Relaxed surfaces of BaAl2Ge2 (Pnma)

Miller indices refer to the conventional cell with roughly a = 10.2 Å, b = 4.3 Å, c = 11.0 Å. A slab's termination, or an adsorbate's site, needn't be the most stable one. Unless it was free, the lattice is the bulk crystal's, which may come from another functional.

A (001) slab (8 Al, 4 Ba and 8 Ge atoms), relaxed in r2SCAN:
20
Lattice="4.2731 0 0 0 10.27 0 0 0 25.1481" pbc="T T F"
Ba 1.068 2.714 7.994
Ge 3.205 5.198 8.104
Al 3.205 9.887 8.87
Al 1.068 6.134 9.124
Ge 1.068 8.7 9.151
Ge 3.205 1.603 10.333
Al 3.205 4.191 10.431
Al 1.068 0.356 11.029
Ge 1.068 4.919 11.634
Ba 3.205 7.647 11.676
Ba 3.205 2.512 13.472
Ge 1.068 10.054 13.515
Al 1.068 5.491 14.119
Al 3.205 9.326 14.717
Ge 3.205 6.738 14.816
Al 1.068 0.999 16.024
Ge 1.068 3.565 15.998
Al 3.205 4.752 16.278
Ge 3.205 0.063 17.044
Ba 1.068 7.849 17.154

A (201) slab (24 Al, 12 Ba and 24 Ge atoms), relaxed in r2SCAN with the first 25 atoms held:
60
Lattice="4.2731 0 0 0 24.2595 0 0 0 29.6319" pbc="T T F"
Al 1.068 3.71 12.341
Ba 1.068 7.117 12.428
Al 1.068 13.951 12.552
Al 3.205 9.99 12.799
Ge 1.068 21.042 12.771
Ge 1.068 11.419 13.007
Ba 1.068 17.76 13.122
Ge 3.205 15.171 13.185
Al 1.068 23.426 13.793
Al 3.205 20.745 14.113
Ge 1.068 4.741 14.72
Ba 3.205 2.152 14.783
Ge 3.205 8.493 14.898
Al 1.068 9.922 15.106
Ge 3.205 23.129 15.135
Al 3.205 5.961 15.353
Ba 3.205 12.795 15.478
Al 3.205 16.201 15.565
Ge 3.205 18.771 15.763
Ge 1.068 15.444 16.794
Al 1.068 18.014 16.993
Ba 1.068 21.42 17.08
Al 1.068 3.995 17.204
Ge 1.068 11.086 17.423
Al 3.205 0.034 17.452
Ge 1.068 6.563 7.771
Ge 1.068 21.425 8.335
Al 1.068 23.939 8.262
Ge 3.205 0.928 8.397
Al 3.205 20.115 8.419
Ba 1.068 3.454 8.464
Al 1.068 8.519 9.171
Al 3.205 6.45 9.325
Ge 1.068 14.702 10.034
Ba 3.205 12.297 10.213
Ge 3.205 18.452 10.235
Ge 3.205 8.93 10.44
Al 1.068 19.873 10.458
Al 3.205 15.935 10.632
Al 3.205 1.893 10.835
Ba 3.205 22.763 10.968
Ge 3.205 4.502 11.104
Ge 1.068 1.145 12.129
Ge 1.068 1.469 17.671
Ge 3.205 5.213 17.833
Ba 1.068 7.761 17.755
Al 1.068 13.464 18.482
Al 3.205 10.862 18.746
Ba 3.205 16.416 19.366
Ge 1.068 18.964 19.516
Ge 3.205 22.778 19.588
Al 3.205 20.213 19.706
Al 1.068 24.081 19.703
Ge 3.205 13.213 19.931
Ba 3.205 2.746 20.101
Al 3.205 6.199 20.209
Ge 3.205 8.852 20.51
Ge 1.068 5.287 21.357
Al 1.068 7.708 21.383
Ba 1.068 11.308 21.418

A (100) slab (16 Al, 8 Ba and 16 Ge atoms), relaxed in r2SCAN:
40
Lattice="4.2731 0 0 0 10.9892 0 0 0 36.3077" pbc="T T F"
Ba 3.205 3.704 8.21
Ge 1.068 5.966 8.817
Al 3.205 0.412 9.678
Al 3.205 6.761 9.958
Ge 1.068 1.734 10.114
Ge 3.205 9.201 10.699
Al 1.068 4.318 10.854
Al 1.068 10.428 11.463
Ge 3.205 5.048 11.985
Ba 1.068 7.401 12.973
Ba 3.205 1.948 13.09
Ge 1.068 10.564 14.051
Al 3.205 4.964 14.577
Al 3.205 9.708 15.143
Ge 1.068 3.755 15.374
Ge 3.205 7.222 15.817
Al 1.068 1.273 16.021
Al 1.068 6.009 16.616
Ge 3.205 0.428 17.099
Ba 1.068 9.049 18.141
Ba 3.205 3.555 18.167
Ge 1.068 5.923 19.208
Al 3.205 0.514 19.692
Al 3.205 6.768 20.287
Ge 1.068 1.727 20.491
Ge 3.205 9.25 20.934
Al 1.068 4.214 21.165
Al 1.068 10.459 21.731
Ge 3.205 5.07 22.256
Ba 1.068 7.443 23.218
Ba 3.205 1.907 23.335
Ge 1.068 10.543 24.322
Al 3.205 4.934 24.845
Al 3.205 9.812 25.454
Ge 1.068 3.707 25.608
Ge 3.205 7.228 26.194
Al 1.068 1.267 26.35
Al 1.068 5.906 26.629
Ge 3.205 0.471 27.491
Ba 1.068 9.198 28.098

A (101) slab (16 Al, 8 Ba and 16 Ge atoms), relaxed in r2SCAN with the first 16 atoms held:
40
Lattice="4.2731 0 0 0 15.0411 0 0 0 29.8155" pbc="T T F"
Ge 1.068 2.148 12.202
Al 1.068 4.731 12.436
Ba 3.205 7.877 12.455
Al 3.205 2.281 13.57
Ba 1.068 14.176 13.552
Ge 3.205 4.864 13.804
Al 1.068 10.378 14.187
Ge 3.205 11.734 14.412
Ge 1.068 8.111 15.403
Al 3.205 6.688 15.648
Ge 3.205 0.914 15.75
Ba 1.068 3.84 16.183
Al 3.205 13.45 16.356
Al 1.068 0.574 17.154
Ba 3.205 10.184 17.327
Ge 1.068 13.11 17.76
Ge 1.068 1.164 7.926
Ge 3.205 9.196 8.286
Al 3.205 14.988 8.367
Ba 1.068 11.994 8.745
Al 3.205 6.88 8.995
Ba 3.205 3.314 9.732
Al 1.068 8.65 9.654
Ge 1.068 6.035 10.156
Al 1.068 0.316 10.366
Ge 3.205 13.878 10.679
Ge 1.068 10.282 11.623
Al 3.205 11.638 11.844
Al 1.068 7.353 17.879
Ge 3.205 5.921 18.158
Ge 1.068 2.273 19.046
Al 3.205 3.649 19.445
Ge 1.068 9.177 19.747
Ba 3.205 14.895 19.934
Al 1.068 11.85 20.086
Al 3.205 9.918 20.856
Ba 1.068 6.245 21.062
Al 1.068 2.823 21.472
Ge 3.205 12.211 21.576
Ge 3.205 3.935 22.095
